Relaxed surfaces of Hf2CN (P63/mmc)

Miller indices refer to the conventional cell with roughly a = 3.2 Å, c = 21.5 Å. A slab's termination, or an adsorbate's site, needn't be the most stable one. Unless it was free, the lattice is the bulk crystal's, which may come from another functional.

A (10-10) slab (16 C, 32 Hf and 16 N atoms), relaxed in r2SCAN:
64
Lattice="3.2286 0 0 0 21.3646 0 0 0 30.8442" pbc="T T F"
Hf 0 16.023 7.866
N 1.614 14.639 8.471
N 1.614 17.408 8.471
Hf 0 13.389 9.522
Hf 0 18.658 9.522
C 1.614 12.057 10.285
C 1.614 19.99 10.285
Hf 1.614 16.023 10.407
Hf 0 10.726 11.279
N 0 14.624 11.27
N 0 17.423 11.27
Hf 0 21.321 11.279
C 1.614 1.354 12.109
C 1.614 9.329 12.109
Hf 1.614 13.341 12.237
Hf 1.614 18.706 12.237
Hf 0 2.568 13.121
Hf 0 8.114 13.121
C 0 12.028 13.083
Hf 0 16.023 13.146
C 0 20.018 13.083
N 1.614 3.936 14.014
N 1.614 6.746 14.014
Hf 1.614 10.706 14.042
Hf 1.614 21.341 14.042
N 1.614 14.656 14.086
N 1.614 17.391 14.086
Hf 0 5.341 14.82
C 0 1.362 14.929
C 0 9.32 14.929
Hf 0 13.351 14.981
Hf 0 18.696 14.981
Hf 1.614 2.669 15.863
Hf 1.614 8.013 15.863
C 1.614 12.045 15.915
C 1.614 20.002 15.915
Hf 1.614 16.023 16.025
Hf 0 0.024 16.802
N 0 3.973 16.758
N 0 6.709 16.758
Hf 0 10.659 16.802
N 0 14.619 16.83
N 0 17.428 16.83
Hf 1.614 5.341 17.698
Hf 1.614 13.251 17.724
Hf 1.614 18.796 17.724
C 1.614 1.346 17.761
C 1.614 9.336 17.761
Hf 0 2.659 18.607
Hf 0 8.024 18.607
C 0 12.036 18.735
C 0 20.011 18.735
Hf 1.614 0.043 19.566
N 1.614 3.942 19.574
N 1.614 6.741 19.574
Hf 1.614 10.639 19.566
Hf 0 5.341 20.437
C 0 1.375 20.559
C 0 9.307 20.559
Hf 1.614 2.707 21.323
Hf 1.614 7.976 21.323
N 0 3.956 22.373
N 0 6.726 22.373
Hf 1.614 5.341 22.978

A (10-11) slab (16 C, 32 Hf and 16 N atoms), relaxed in r2SCAN with the first 35 atoms held:
64
Lattice="3.2286 0 0 1.6143 21.5468 0 0 0 29.324" pbc="T T F"
Hf 1.614 12.392 11.774
Hf 3.229 20.458 11.89
Hf 3.229 6.978 12.005
N 1.614 2.852 12.405
C 3.229 10.976 12.529
Hf 1.614 17.691 12.467
N 1.614 5.563 12.76
C 3.229 0.142 12.991
Hf 3.229 14.92 13.045
Hf 1.614 9.503 13.276
Hf 3.229 4.087 13.507
C 3.229 18.865 13.561
N 1.614 13.444 13.791
C 3.229 8.031 14.023
Hf 1.614 1.316 14.084
N 1.614 16.155 14.146
Hf 3.229 12.029 14.546
Hf 1.614 20.095 14.662
Hf 1.614 6.615 14.778
N 3.229 2.489 15.178
Hf 3.229 17.328 15.24
C 1.614 10.613 15.301
N 3.229 5.2 15.533
Hf 1.614 14.558 15.817
C 3.229 21.326 15.763
Hf 3.229 9.141 16.048
Hf 1.614 3.724 16.279
C 1.614 18.502 16.333
N 3.229 13.081 16.564
C 1.614 7.668 16.795
Hf 3.229 0.953 16.857
N 3.229 15.792 16.919
Hf 1.614 11.666 17.319
Hf 3.229 19.733 17.434
Hf 3.229 6.252 17.55
Hf 3.229 15.561 7.795
N 1.614 14.122 8.228
N 1.614 16.868 8.594
Hf 3.229 12.752 9.11
Hf 1.614 20.906 9.236
C 1.614 11.33 9.718
Hf 3.229 18.036 9.664
C 1.614 0.52 10.177
Hf 1.614 15.287 10.318
Hf 3.229 9.885 10.56
C 1.614 19.28 10.707
N 3.229 13.774 10.997
C 1.614 8.366 11.194
N 3.229 16.563 11.348
Hf 3.229 1.65 11.41
N 1.614 2.123 17.963
Hf 1.614 17.035 18.011
C 3.229 10.277 18.127
N 1.614 4.895 18.332
C 1.614 21.068 18.55
Hf 1.614 8.764 18.768
C 3.229 18.076 18.867
Hf 3.229 3.394 18.998
Hf 1.614 0.627 19.526
C 3.229 7.323 19.608
Hf 1.614 5.9 20.223
N 3.229 1.775 20.732
N 3.229 4.525 21.102
Hf 1.614 3.06 21.505
